Relaxed point defects in Sc2Mo3O12 (Pbcn)

Each is one defect in a periodic cell, named by the atoms that it adds and removes. Nearby atoms may have rearranged, and its site needn't be the most stable one. Unless it was free, the lattice is the bulk crystal's, which may come from another functional.

One interstitial Al atom (AlMo12O48Sc8, charge +3), loosely relaxed in r2SCAN:
69
Lattice="0 9.5919 0 0 0 9.6859 13.2955 0 0" pbc="T T T"
O 9.832 7.861 0.001
O 10.317 3.055 0.096
Sc 5.112 7.149 0.119
Sc 1.547 2.369 0.359
O 7.002 7.951 0.479
O 3.868 1.729 0.56
O 8.618 0.73 0.851
O 13.107 3.233 0.886
O 11.409 5.561 0.927
Mo 8.578 8.562 0.997
Mo 11.461 3.836 1.198
O 12.471 8.346 1.232
O 7.616 3.53 1.262
O 5.565 5.462 1.313
O 1.255 0.732 1.615
O 4.425 8.046 1.947
Al 4.065 2.121 2.287
O 2.579 3.09 2.3
Mo 6.534 4.412 2.297
Mo 0.021 9.323 2.417
O 8.817 8.081 2.679
O 11.059 3.497 2.868
O 5.321 3.19 3.05
O 12.18 0.797 3.241
O 7.423 5.388 3.434
O 4.359 0.882 3.524
O 0.839 8.283 3.575
Mo 4.653 8.598 3.573
Mo 1.92 3.761 3.909
O 1.953 5.49 3.927
O 6.247 8.149 4.09
O 0.328 3.173 4.196
Sc 8.26 7.157 4.43
Sc 11.646 2.356 4.555
O 3.503 7.856 4.635
O 10.119 6.448 4.844
O 9.699 1.726 4.89
O 3.054 3.084 5.056
Sc 1.533 7.179 5.184
Sc 5.021 2.389 5.305
O 6.838 1.495 5.405
O 12.931 6.423 5.472
O 8.574 8.814 5.63
O 11.366 4.023 5.764
Mo 8.481 0.948 5.879
Mo 11.353 5.775 5.923
O 12.522 1.275 6.131
O 5.683 4.091 6.053
O 7.66 6.14 6.154
O 1.258 8.829 6.411
O 2.202 5.994 6.804
Mo 6.731 5.054 7.142
O 4.366 1.649 7.15
Mo 0.127 0.281 7.269
O 8.799 1.308 7.572
O 11.05 6.197 7.601
O 7.782 3.984 8.058
O 12.295 8.849 8.123
O 5.719 6.006 8.218
O 1.061 1.287 8.421
Mo 1.961 5.727 8.53
O 4.769 8.956 8.748
Mo 4.824 1.09 8.755
O 6.429 1.605 9.049
O 2.153 4.008 8.955
O 0.37 6.308 8.97
Sc 8.464 2.394 9.31
Sc 11.761 7.185 9.319
O 3.164 6.636 9.443

One interstitial Al atom (AlMo12O48Sc8, charge +1), loosely relaxed in r2SCAN:
69
Lattice="0 9.5919 0 0 0 9.6859 13.2955 0 0" pbc="T T T"
O 10.164 3.13 0.14
O 3.617 1.478 0.207
O 9.888 7.917 0.167
Sc 1.602 2.48 0.284
Sc 5.091 7.222 0.387
O 7.05 7.88 0.743
O 12.993 3.023 0.758
O 8.511 0.768 0.86
O 11.532 5.53 0.915
O 12.69 8.424 1.135
O 7.369 3.593 1.171
Mo 11.432 3.792 1.159
Mo 8.598 8.622 1.159
O 1.686 0.636 1.737
O 5.363 5.643 1.689
Al 3.5 0.664 1.808
O 4.275 8.672 1.834
O 2.397 3.245 2.073
Mo 6.575 4.566 2.411
Mo 0.196 9.323 2.392
O 11.077 3.461 2.842
O 8.964 8.296 2.842
O 12.366 0.842 3.121
O 7.767 5.568 3.231
O 4.255 1.032 3.357
O 5.772 3.497 3.55
O 0.767 8.224 3.595
Mo 1.97 3.775 3.73
Mo 4.758 8.694 3.812
O 1.944 5.534 3.874
O 6.419 8.16 3.986
O 0.379 3.158 4.122
Sc 11.732 2.385 4.535
Sc 8.201 7.192 4.523
O 3.48 7.953 4.764
O 9.851 1.639 4.9
O 3.114 3.124 4.873
Sc 4.997 2.175 4.996
O 10.13 6.477 4.981
Sc 1.64 7.118 5.192
O 6.975 1.544 5.413
O 12.958 6.45 5.572
O 11.424 4.025 5.751
O 8.587 8.81 5.789
Mo 8.565 0.969 5.924
Mo 11.384 5.775 5.99
O 12.571 1.254 6.086
O 7.301 6.095 6.055
O 5.486 3.885 6.407
O 1.237 8.786 6.442
O 4.287 1.317 6.86
O 2.339 6.094 6.855
Mo 6.542 5.015 7.234
Mo 0.093 0.236 7.265
O 8.855 1.406 7.609
O 11.052 6.121 7.691
O 7.807 4.078 8.044
O 12.202 8.804 8.054
Mo 4.778 0.953 8.494
O 0.961 1.211 8.481
O 5.662 5.961 8.458
Mo 1.998 5.832 8.56
O 4.934 8.822 8.644
O 6.311 1.689 8.821
O 2.118 4.082 8.896
O 0.38 6.393 8.908
Sc 8.252 2.477 9.31
Sc 11.728 7.192 9.329
O 3.112 6.729 9.574

One interstitial Al atom (AlMo12O48Sc8, charge -1, atomic moments summing to 1.7 μB), loosely relaxed in r2SCAN:
69
Lattice="0 9.5919 0 0 0 9.6859 13.2955 0 0" pbc="T T T"
O 9.745 7.879 0.182
Sc 1.469 2.364 0.345
Sc 5.061 7.2 0.349
O 11.319 5.426 0.551
O 8.495 0.768 0.95
O 12.73 2.606 0.861
O 6.975 7.908 0.865
Mo 11.169 3.777 1.193
Mo 8.541 8.623 1.223
O 7.577 3.569 1.294
O 1.156 0.501 1.376
O 5.436 5.504 1.543
O 12.43 8.025 1.525
O 2.179 3.311 2.074
O 4.366 8.178 2.079
Mo 6.635 4.539 2.41
Mo 0.034 9.232 2.441
O 10.91 3.485 2.913
O 8.95 8.328 2.91
O 12.187 0.801 3.099
O 7.757 5.631 3.224
O 5.82 3.515 3.594
Mo 1.921 3.812 3.746
O 0.947 8.44 3.723
Mo 4.734 8.581 3.756
O 1.967 5.564 3.864
O 4.655 0.739 3.964
O 0.35 3.216 4.244
O 6.34 7.996 4.165
Sc 11.728 2.345 4.531
Sc 8.27 7.183 4.524
O 3.173 3.136 4.798
O 10.16 6.404 4.832
O 3.585 7.798 4.828
O 9.784 1.733 4.992
Sc 5.07 2.397 5.184
Sc 1.639 7.175 5.237
O 12.972 6.369 5.374
O 6.978 1.556 5.453
O 12.459 0.999 5.821
O 8.629 8.793 5.782
O 11.41 4.016 5.866
Mo 11.409 5.781 5.91
Mo 8.55 0.957 5.972
O 7.538 6.046 6.114
O 5.619 3.961 6.522
O 1.272 8.57 6.62
O 2.206 5.889 6.836
O 4.486 1.331 6.878
Mo 13.274 0.123 7.188
Mo 6.751 5.047 7.326
O 11.134 6.421 7.535
O 8.768 1.342 7.668
O 7.991 4.122 8.171
O 0.332 1.638 8.398
O 5.881 6.088 8.451
Mo 4.777 1.101 8.604
Mo 1.842 5.873 8.559
O 11.969 9.401 8.742
O 0.358 6.763 8.892
O 4.875 8.957 8.927
O 6.281 1.868 9.059
O 1.627 4.205 9.056
Al 12.067 1.52 9.288
Sc 8.508 2.491 9.435
Sc 11.677 7.323 9.371
O 3.399 1.792 9.483
O 10.561 2.417 9.458
O 3.168 6.583 9.481

One interstitial Al atom (AlMo12O48Sc8, atomic moments summing to 0.9 μB), loosely relaxed in r2SCAN:
69
Lattice="0 9.5919 0 0 0 9.6859 13.2955 0 0" pbc="T T T"
O 10.154 3.106 0.132
O 3.622 1.497 0.247
O 9.88 7.915 0.151
Sc 1.62 2.458 0.288
Sc 5.078 7.247 0.369
O 12.995 3.017 0.748
O 7.053 7.869 0.742
O 8.5 0.763 0.854
O 11.519 5.519 0.903
Mo 11.427 3.776 1.146
O 12.658 8.411 1.149
O 7.381 3.608 1.176
Mo 8.598 8.617 1.154
O 1.687 0.639 1.744
O 5.37 5.652 1.687
Al 3.496 0.645 1.809
O 4.266 8.652 1.85
O 2.385 3.281 2.072
Mo 6.574 4.574 2.413
Mo 0.191 9.317 2.402
O 11.076 3.45 2.833
O 8.975 8.291 2.84
O 12.359 0.852 3.129
O 7.768 5.572 3.242
O 4.253 1.028 3.35
O 5.776 3.498 3.547
O 0.792 8.213 3.6
Mo 1.972 3.789 3.732
Mo 4.764 8.694 3.822
O 1.961 5.548 3.884
O 6.433 8.17 3.986
O 0.374 3.179 4.124
Sc 11.747 2.378 4.524
Sc 8.205 7.196 4.517
O 3.496 7.958 4.79
O 9.857 1.638 4.894
O 3.124 3.126 4.863
Sc 4.991 2.148 4.996
O 10.13 6.477 4.984
Sc 1.645 7.132 5.195
O 6.993 1.544 5.389
O 12.961 6.441 5.581
O 11.418 4.023 5.753
O 8.598 8.807 5.789
Mo 8.572 0.969 5.919
Mo 11.384 5.772 5.996
O 7.294 6.109 6.049
O 12.57 1.269 6.093
O 5.501 3.883 6.399
O 1.229 8.783 6.442
O 4.325 1.285 6.805
O 2.341 6.093 6.856
Mo 6.547 5.018 7.229
Mo 0.087 0.237 7.268
O 8.856 1.413 7.602
O 11.051 6.118 7.694
O 7.83 4.1 8.031
O 12.193 8.8 8.054
Mo 4.769 0.975 8.486
O 0.961 1.203 8.487
O 5.661 5.958 8.453
Mo 1.992 5.819 8.56
O 4.884 8.819 8.679
O 6.298 1.762 8.832
O 2.101 4.066 8.881
O 0.375 6.39 8.911
Sc 8.224 2.473 9.304
Sc 11.74 7.196 9.346
O 3.108 6.69 9.591

One interstitial Al atom (AlMo12O48Sc8, charge +2, atomic moments summing to 0.9 μB), loosely relaxed in r2SCAN:
69
Lattice="0 9.5919 0 0 0 9.6859 13.2955 0 0" pbc="T T T"
O 3.591 1.516 0.243
Sc 1.551 2.413 0.247
O 10.163 3.135 0.177
O 9.834 7.92 0.163
Sc 5.046 7.313 0.366
O 13.014 3.034 0.826
O 6.994 7.968 0.775
O 8.51 0.809 0.875
O 11.52 5.532 0.929
O 12.621 8.403 1.119
O 7.289 3.674 1.189
Mo 11.435 3.799 1.193
Mo 8.573 8.66 1.163
O 1.611 0.581 1.74
O 5.312 5.772 1.728
O 4.198 8.872 1.836
Al 3.396 0.968 1.988
O 2.606 2.837 2.207
Mo 6.494 4.646 2.427
Mo 0.132 9.272 2.392
O 11.07 3.477 2.874
O 8.928 8.326 2.852
O 12.297 0.788 3.129
O 7.691 5.606 3.276
O 4.237 0.979 3.605
O 5.64 3.584 3.556
O 0.712 8.155 3.58
Mo 1.991 3.649 3.749
Mo 4.678 8.654 3.701
O 1.921 5.404 3.757
O 6.341 8.191 3.964
O 0.393 3.053 4.085
Sc 11.696 2.333 4.531
Sc 8.212 7.233 4.522
O 3.447 7.784 4.591
O 9.786 1.66 4.931
O 3.041 3.157 5.038
O 10.083 6.45 4.987
Sc 1.574 7.02 5.142
Sc 5.016 2.432 5.162
O 6.893 1.581 5.435
O 12.921 6.381 5.528
O 11.395 3.979 5.747
O 8.52 8.851 5.803
Mo 8.497 1.005 5.95
Mo 11.347 5.726 5.98
O 12.573 1.202 6.056
O 7.327 6.182 6.109
O 1.229 8.714 6.39
O 5.486 4.005 6.459
O 2.278 6.023 6.829
O 4.277 1.428 6.932
Mo 0.1 0.18 7.225
Mo 6.585 5.115 7.293
O 8.781 1.449 7.628
O 11.041 6.082 7.68
O 12.2 8.773 8.021
O 7.826 4.145 8.081
O 0.969 1.178 8.438
O 5.717 6.056 8.517
Mo 4.757 1.014 8.559
Mo 1.964 5.823 8.553
O 4.933 8.884 8.631
O 6.283 1.752 8.902
O 0.359 6.403 8.903
O 2.078 4.088 8.981
Sc 11.685 7.182 9.319
Sc 8.245 2.523 9.364
O 3.106 6.747 9.518

One interstitial N atom (Mo12NO48Sc8, charge -3), loosely relaxed in r2SCAN:
69
Lattice="0 9.5919 0 0 0 9.6859 13.2955 0 0" pbc="T T T"
N 5.938 2.168 0.018
O 10.061 3.032 0.175
O 9.849 7.852 0.235
Sc 1.601 2.266 0.317
Sc 5.083 7.327 0.334
O 12.853 2.969 0.739
O 8.53 0.721 0.892
O 11.418 5.461 0.922
O 7.078 7.835 0.904
Mo 11.307 3.696 1.168
O 12.52 8.224 1.242
O 7.75 3.823 1.25
Mo 8.607 8.604 1.25
O 5.512 5.646 1.572
O 1.162 0.693 1.696
O 2.168 3.383 2.019
O 4.374 8.314 2.1
Mo 6.722 4.647 2.391
Mo 13.247 9.269 2.459
O 10.951 3.372 2.87
O 8.978 8.382 2.961
O 11.999 0.676 3.175
O 5.841 3.51 3.41
O 7.742 5.71 3.399
Mo 1.822 3.727 3.717
O 0.727 8.286 3.704
Mo 4.688 8.632 3.799
O 1.732 5.493 3.954
O 4.651 0.764 4.091
O 0.302 2.991 4.165
O 6.27 8.009 4.235
Sc 11.409 2.229 4.557
O 3.11 3.087 4.718
Sc 8.249 7.359 4.657
O 3.441 7.837 4.784
O 10.174 6.545 4.998
O 9.69 1.588 5.066
Sc 5.156 2.547 5.182
Sc 1.565 7.116 5.225
O 7.09 1.977 5.419
O 11.34 4.008 5.718
O 12.929 6.392 5.714
O 8.497 8.907 5.938
O 12.442 1.086 6.015
Mo 11.329 5.729 6.04
O 5.424 4.45 6.111
Mo 8.342 1.069 6.346
O 7.638 6.24 6.28
O 1.17 8.72 6.55
O 2.295 6.041 6.874
O 4.706 1.857 6.983
Mo 6.574 5.19 7.213
Mo 13.196 0.131 7.268
O 9.372 1.804 7.642
O 10.943 5.987 7.746
O 7.114 0.877 7.797
O 7.571 3.988 7.998
O 12.008 8.658 8.023
O 5.707 6.157 8.408
O 0.588 1.194 8.477
Mo 1.932 5.778 8.584
Mo 4.956 1.207 8.688
O 1.88 4.051 8.892
O 0.342 6.446 8.934
O 5.041 8.972 8.974
Sc 8.021 2.279 9.202
O 3.267 1.509 9.375
Sc 11.666 7.082 9.385
O 3.119 6.58 9.603

One interstitial N atom (Mo12NO48Sc8, charge -1), loosely relaxed in r2SCAN:
69
Lattice="0 9.5919 0 0 0 9.6859 13.2955 0 0" pbc="T T T"
O 9.792 7.763 0.177
Sc 1.616 2.441 0.294
Sc 5.031 7.138 0.375
O 6.982 7.962 0.73
O 12.901 3.023 0.769
O 8.694 0.705 0.886
O 11.524 5.545 0.87
Mo 11.367 3.803 1.108
O 12.501 8.419 1.163
Mo 8.576 8.566 1.166
O 7.607 3.434 1.404
O 5.589 5.488 1.508
O 1.319 0.761 1.577
O 2.325 3.513 1.827
O 4.355 8.134 2.085
Mo 0.072 9.391 2.358
Mo 6.698 4.509 2.46
O 10.85 3.449 2.752
O 8.86 8.256 2.876
O 12.219 0.873 3.147
O 7.836 5.576 3.281
Mo 1.82 3.925 3.535
O 5.747 3.599 3.615
O 0.802 8.345 3.562
Mo 4.734 8.623 3.734
O 4.913 0.782 3.796
O 0.103 3.516 3.836
O 2.103 5.693 3.9
O 6.239 7.844 4.218
Sc 11.737 2.47 4.424
Sc 8.21 7.192 4.57
N 2.713 2.97 4.683
O 3.454 8.132 4.824
O 9.904 1.611 4.951
O 10.159 6.617 4.983
Sc 1.617 7.187 5.126
Sc 5.055 2.367 5.17
O 7.13 1.861 5.416
O 12.972 6.391 5.546
O 3.088 2.238 5.684
O 11.273 4.071 5.704
O 8.416 8.882 5.76
Mo 8.579 1.039 5.949
O 12.555 1.367 6.009
Mo 11.373 5.804 5.974
O 7.526 5.976 6.122
O 5.399 4.03 6.458
O 1.1 8.796 6.46
O 4.999 1.055 6.848
O 2.342 6.186 6.837
Mo 13.239 0.276 7.222
Mo 6.584 5.037 7.279
O 8.855 1.401 7.657
O 11.061 6.114 7.68
O 11.979 8.858 7.965
O 7.667 3.998 8.199
O 5.763 6.141 8.372
O 0.734 1.208 8.474
Mo 1.908 5.819 8.5
Mo 4.839 0.934 8.583
O 1.691 4.086 8.67
O 0.388 6.62 8.884
O 4.641 8.818 8.958
O 3.465 1.837 9.216
O 6.326 1.578 9.282
Sc 11.731 7.244 9.316
Sc 8.262 2.382 9.407
O 3.158 6.385 9.609
O 10.157 3.169 9.674

One interstitial N atom (Mo12NO48Sc8, charge +1), loosely relaxed in r2SCAN:
69
Lattice="0 9.5919 0 0 0 9.6859 13.2955 0 0" pbc="T T T"
O 10.097 3.106 0.183
Sc 1.76 2.346 0.318
Sc 5.065 7.149 0.302
O 9.89 7.726 0.348
O 7.021 7.861 0.705
O 8.585 0.682 0.784
O 11.714 5.27 0.846
O 13.005 2.671 1.236
O 7.419 3.496 1.178
Mo 8.564 8.56 1.175
Mo 11.318 3.619 1.306
O 12.634 8.2 1.267
O 1.512 0.534 1.5
N 12.13 1.517 1.562
O 5.422 5.538 1.587
O 4.374 8.269 1.941
O 2.21 3.466 2.021
Mo 0.126 9.399 2.251
Mo 6.656 4.554 2.366
O 8.786 8.387 2.91
O 12.271 1.214 2.95
O 10.83 3.594 2.975
O 7.855 5.626 3.091
O 5.883 3.592 3.616
Mo 4.671 8.637 3.638
Mo 1.907 3.895 3.712
O 0.649 8.578 3.707
O 4.8 0.792 3.836
O 1.855 5.651 3.884
O 6.172 7.865 4.131
O 0.34 3.251 4.204
Sc 8.132 7.186 4.499
O 3.35 8.027 4.637
Sc 11.698 2.512 4.684
O 3.17 3.193 4.711
O 9.873 1.605 4.896
O 10.075 6.538 4.955
Sc 5.081 2.415 5.119
Sc 1.53 7.256 5.185
O 7.058 1.738 5.531
O 12.859 6.553 5.589
O 8.45 8.829 5.759
Mo 8.589 0.981 5.947
O 11.347 4.105 5.85
Mo 11.298 5.871 6.015
O 7.405 5.965 6.003
O 12.476 1.197 6.057
O 5.411 3.941 6.525
O 1.179 8.792 6.6
O 4.411 1.208 6.715
O 2.22 6.042 6.759
Mo 6.634 4.985 7.243
Mo 13.258 0.235 7.331
O 8.986 1.344 7.623
O 10.929 6.218 7.701
O 7.856 3.981 8.019
O 12.082 8.806 8.145
Mo 4.769 0.915 8.41
O 5.864 6.017 8.436
O 0.716 1.294 8.522
Mo 1.9 5.749 8.47
O 4.753 8.78 8.711
O 6.347 1.567 8.802
O 1.752 4.013 8.81
O 0.373 6.507 8.869
Sc 8.214 2.363 9.294
O 3.573 1.72 9.444
Sc 11.729 7.107 9.386
O 3.166 6.44 9.468

One interstitial N atom (Mo12NO48Sc8, charge +3), loosely relaxed in r2SCAN:
69
Lattice="0 9.5919 0 0 0 9.6859 13.2955 0 0" pbc="T T T"
O 9.8 8.108 0.067
Sc 2.016 2.233 0.198
O 10.301 3.096 0.297
Sc 5.158 7.084 0.266
O 7.027 7.86 0.702
O 11.028 5.763 0.989
O 8.423 0.793 1.058
O 7.45 3.539 1.111
O 12.475 8.403 1.237
Mo 8.534 8.634 1.184
O 13.13 3.885 1.316
Mo 11.23 4.093 1.376
O 1.107 0.946 1.471
O 5.372 5.479 1.591
O 4.439 8.215 1.899
O 2.495 3.401 1.996
Mo 6.584 4.449 2.346
Mo 13.221 9.537 2.337
Mo 1.089 4.113 2.719
O 8.893 8.181 2.846
O 12.03 1.068 2.982
O 10.885 3.77 3.046
O 7.736 5.472 3.185
O 1.379 5.723 3.322
O 5.798 3.359 3.507
Mo 4.676 8.481 3.621
O 0.721 8.657 3.643
O 4.645 0.628 3.952
O 0.462 3.148 4.023
O 6.24 7.853 4.108
Sc 8.177 7.069 4.488
O 3.388 7.641 4.52
Sc 11.744 2.389 4.606
O 10.049 6.266 4.947
Sc 1.437 7.259 4.936
O 10.05 1.45 5.088
Sc 5.465 2.139 5.103
O 12.839 6.53 5.426
O 7.261 1.498 5.615
N 2.339 4.271 5.82
O 8.68 8.63 5.846
O 12.788 1.176 5.921
O 11.574 3.997 5.871
Mo 11.356 5.756 5.984
Mo 8.796 0.761 6.117
O 7.391 5.941 6.059
O 5.491 3.806 6.374
O 2.714 3.461 6.51
O 1.305 8.601 6.537
O 2.044 5.779 6.63
O 4.509 1.184 6.715
Mo 0.209 0.224 7.21
Mo 6.659 4.857 7.22
O 11.064 6.222 7.663
O 9.148 1.136 7.797
O 7.916 3.859 7.955
O 12.245 8.96 8.081
O 1.079 1.323 8.305
Mo 4.956 0.809 8.376
Mo 1.833 5.822 8.505
O 5.819 5.792 8.452
O 4.947 8.668 8.592
O 6.535 1.459 8.721
O 1.906 4.119 8.912
O 0.296 6.463 8.994
Sc 8.348 2.346 9.35
O 3.114 6.638 9.326
Sc 11.606 7.376 9.297
O 3.799 1.572 9.507

One interstitial N atom (Mo12NO48Sc8, charge -2, atomic moments summing to 0.7 μB), loosely relaxed in r2SCAN:
69
Lattice="0 9.5919 0 0 0 9.6859 13.2955 0 0" pbc="T T T"
O 10.132 3.045 0.158
Sc 1.597 2.503 0.327
O 9.85 8.001 0.318
Sc 5.24 7.311 0.463
O 8.308 0.661 0.775
O 12.928 3.171 0.776
O 11.384 5.569 0.846
Mo 8.251 8.491 1.077
Mo 11.348 3.841 1.154
O 7.504 3.497 1.306
O 12.553 8.401 1.261
O 1.196 0.903 1.641
O 5.594 5.643 1.715
O 3.983 8.262 1.86
O 2.325 3.558 1.993
N 6.35 8.617 2.03
Mo 0.021 9.453 2.44
Mo 6.666 4.491 2.497
O 8.681 7.998 2.766
O 11.002 3.58 2.863
O 12.082 0.881 3.188
Mo 4.884 8.616 3.407
O 5.703 3.457 3.54
O 7.844 5.354 3.47
Mo 1.936 3.845 3.691
O 0.812 8.487 3.669
O 4.768 0.749 3.836
O 0.359 3.149 4.043
O 1.863 5.573 3.972
O 6.237 7.823 4.354
Sc 11.707 2.482 4.509
O 3.562 7.848 4.483
Sc 8.137 7.168 4.555
O 3.128 3.104 4.751
O 9.814 1.793 4.954
O 10.159 6.552 4.992
Sc 5.033 2.307 5.125
Sc 1.787 7.329 5.141
O 7.001 1.615 5.513
O 12.972 6.608 5.549
O 8.649 8.87 5.714
O 11.509 4.129 5.752
Mo 8.587 1.01 5.959
O 12.507 1.306 6.039
Mo 11.437 5.891 5.992
O 7.432 6.109 6.248
O 5.54 3.917 6.402
O 1.253 8.914 6.498
O 4.314 1.254 6.786
O 2.291 6.254 6.866
Mo 0.021 0.319 7.256
Mo 6.581 5.012 7.331
O 8.894 1.366 7.656
O 11.091 6.228 7.693
O 12.113 8.905 8.053
O 7.807 4.053 8.175
O 0.781 1.372 8.445
Mo 4.698 1.03 8.493
O 5.574 5.873 8.467
Mo 1.948 5.923 8.573
O 1.853 4.161 8.818
O 4.843 8.911 8.808
O 6.218 1.826 8.857
O 0.4 6.639 9.011
Sc 8.194 2.376 9.374
Sc 11.631 7.326 9.4
O 3.436 1.737 9.506
O 3.208 6.581 9.572
O 7.271 7.547 9.591

One interstitial N atom (Mo12NO48Sc8, atomic moments summing to 0.8 μB), loosely relaxed in r2SCAN:
69
Lattice="0 9.5919 0 0 0 9.6859 13.2955 0 0" pbc="T T T"
O 10.153 3.191 0.005
Sc 1.577 2.4 0.228
O 9.811 7.765 0.189
Sc 5.062 7.144 0.384
O 12.908 3.018 0.763
O 6.997 7.981 0.763
O 8.721 0.716 0.896
O 11.572 5.553 0.877
Mo 11.379 3.814 1.102
O 12.527 8.448 1.133
Mo 8.599 8.576 1.183
O 7.591 3.485 1.355
O 1.317 0.81 1.607
O 5.551 5.519 1.583
O 2.283 3.561 1.829
O 4.334 8.187 2.061
Mo 0.073 9.401 2.352
Mo 6.711 4.527 2.465
O 10.909 3.475 2.768
O 8.894 8.269 2.892
O 12.205 0.862 3.148
O 7.868 5.584 3.269
Mo 1.816 3.957 3.486
O 5.823 3.575 3.636
O 0.813 8.35 3.552
Mo 4.711 8.607 3.727
O 1.978 5.681 3.806
O 4.78 0.77 3.902
O 0.219 3.393 3.875
O 6.257 7.887 4.149
Sc 11.658 2.426 4.424
Sc 8.204 7.19 4.561
N 3.009 3.067 4.651
O 3.471 7.97 4.799
O 9.892 1.567 4.957
O 10.141 6.613 5.036
Sc 5.089 2.38 5.205
Sc 1.576 7.237 5.154
O 7.121 1.85 5.426
O 12.963 6.398 5.516
O 2.967 2.351 5.701
O 11.299 4.059 5.66
O 8.367 8.863 5.794
Mo 8.559 1.012 5.969
O 12.545 1.362 6
Mo 11.377 5.788 5.977
O 7.478 5.957 6.083
O 1.108 8.81 6.437
O 5.343 4.035 6.494
O 2.296 6.134 6.788
O 4.961 1.101 6.886
Mo 13.215 0.265 7.203
Mo 6.579 5.025 7.276
O 8.848 1.379 7.667
O 11.111 6.058 7.696
O 11.964 8.837 7.919
O 7.677 3.958 8.142
O 5.826 6.13 8.413
O 0.706 1.193 8.468
Mo 1.91 5.817 8.479
Mo 4.833 0.934 8.619
O 1.661 4.087 8.691
O 0.422 6.664 8.883
O 4.642 8.812 8.946
O 6.325 1.559 9.316
O 3.452 1.83 9.272
Sc 11.733 7.236 9.317
Sc 8.258 2.382 9.413
O 3.196 6.372 9.545

One interstitial N atom (Mo12NO48Sc8, charge +2, atomic moments summing to 0.7 μB), loosely relaxed in r2SCAN:
69
Lattice="0 9.5919 0 0 0 9.6859 13.2955 0 0" pbc="T T T"
O 9.815 8.017 0.088
Sc 1.967 2.318 0.207
O 10.36 3.057 0.286
Sc 5.11 7.061 0.304
O 7.031 7.832 0.734
O 8.474 0.749 1.036
O 11.101 5.719 0.974
O 7.485 3.512 1.186
O 12.508 8.45 1.217
Mo 8.555 8.584 1.184
O 13.195 3.829 1.334
Mo 11.298 4.052 1.363
O 1.134 0.998 1.548
O 5.39 5.459 1.628
O 4.416 8.211 1.933
O 2.542 3.468 2.016
Mo 6.584 4.428 2.398
Mo 13.249 9.55 2.367
Mo 1.127 4.135 2.769
O 8.909 8.149 2.854
O 12.025 1.046 3.032
O 10.889 3.761 3.023
O 7.714 5.454 3.262
O 1.292 5.775 3.324
O 5.768 3.35 3.547
Mo 4.661 8.495 3.649
O 0.732 8.635 3.646
O 4.601 0.644 3.98
O 0.391 3.117 3.99
O 6.241 7.89 4.124
Sc 8.165 7.087 4.511
Sc 11.707 2.413 4.598
O 3.399 7.641 4.55
O 10.017 6.287 4.98
Sc 1.448 7.241 5.047
O 9.949 1.55 5.057
Sc 5.348 2.17 5.163
N 2.325 3.863 5.154
O 3.046 3.044 5.522
O 12.801 6.604 5.456
O 7.173 1.502 5.619
O 8.669 8.681 5.814
O 11.561 4.037 5.85
O 12.675 1.272 5.998
Mo 11.341 5.787 6.005
Mo 8.733 0.814 6.095
O 7.411 5.974 6.109
O 5.561 3.805 6.454
O 1.285 8.778 6.459
O 2.04 6.052 6.712
O 4.538 1.127 6.789
Mo 0.145 0.279 7.229
Mo 6.708 4.876 7.279
O 11.042 6.207 7.692
O 9.096 1.171 7.778
O 7.978 3.896 8.022
O 12.206 8.917 8.04
O 0.984 1.312 8.397
Mo 4.95 0.836 8.468
Mo 1.855 5.809 8.457
O 5.866 5.806 8.507
O 4.956 8.702 8.717
O 6.518 1.521 8.817
O 1.883 4.071 8.825
O 0.314 6.461 9.008
O 3.157 6.574 9.347
Sc 11.684 7.353 9.308
Sc 8.369 2.343 9.389
O 3.756 1.612 9.543

One interstitial Co atom (CoMo12O48Sc8, charge +3, atomic moments summing to 3.8 μB), loosely relaxed in r2SCAN:
69
Lattice="0 9.5919 0 0 0 9.6859 13.2955 0 0" pbc="T T T"
O 9.83 7.861 0.178
Sc 1.694 2.381 0.284
Sc 5.054 7.171 0.369
O 13.009 3.171 0.713
O 7.069 8.096 0.698
O 11.415 5.515 0.876
Mo 11.422 3.79 0.961
O 8.886 0.867 1.228
O 12.507 8.302 1.244
Mo 8.649 8.583 1.221
O 5.855 5.404 1.39
O 1.181 0.799 1.58
O 7.993 3.241 1.66
O 2.296 3.522 1.958
O 4.511 8.112 2.119
Mo 0.006 9.364 2.398
Mo 6.795 4.43 2.486
Co 9.266 2.122 2.55
O 10.741 3.251 2.615
O 8.89 8.073 2.861
O 12.057 0.823 3.122
O 5.756 3.522 3.542
O 7.783 5.478 3.454
Mo 1.895 3.863 3.629
O 0.802 8.414 3.638
Mo 4.751 8.575 3.805
O 1.911 5.592 3.887
O 4.744 0.742 3.964
O 0.267 3.23 3.959
O 9.579 1.71 4.349
O 6.316 7.933 4.322
Sc 11.811 2.388 4.483
O 3.062 3.102 4.721
Sc 8.217 7.156 4.677
O 3.483 7.888 4.794
O 10.163 6.629 5.042
Sc 4.905 2.405 5.187
Sc 1.563 7.209 5.187
O 6.959 1.649 5.457
O 12.956 6.34 5.547
O 11.212 4.016 5.588
Mo 8.545 1.087 5.787
O 8.56 8.95 5.752
Mo 11.367 5.747 5.979
O 12.321 1.273 6.064
O 7.61 6.014 6.26
O 5.554 3.995 6.441
O 1.074 8.842 6.447
O 4.548 1.325 6.921
O 2.285 6.188 6.88
Mo 13.229 0.295 7.256
Mo 6.61 5.065 7.35
O 8.999 1.61 7.404
O 11.109 6.031 7.7
O 12.069 8.87 8.105
O 5.682 6.145 8.348
O 0.805 1.312 8.394
O 7.68 4.108 8.416
Mo 4.857 0.972 8.617
Mo 1.967 5.791 8.561
O 1.943 4.042 8.752
O 4.768 8.837 8.864
O 0.394 6.457 8.994
O 6.493 1.53 9.092
Sc 8.321 2.414 9.212
Sc 11.799 7.209 9.312
O 10.301 3.082 9.501
O 3.633 1.745 9.604
O 3.191 6.479 9.639
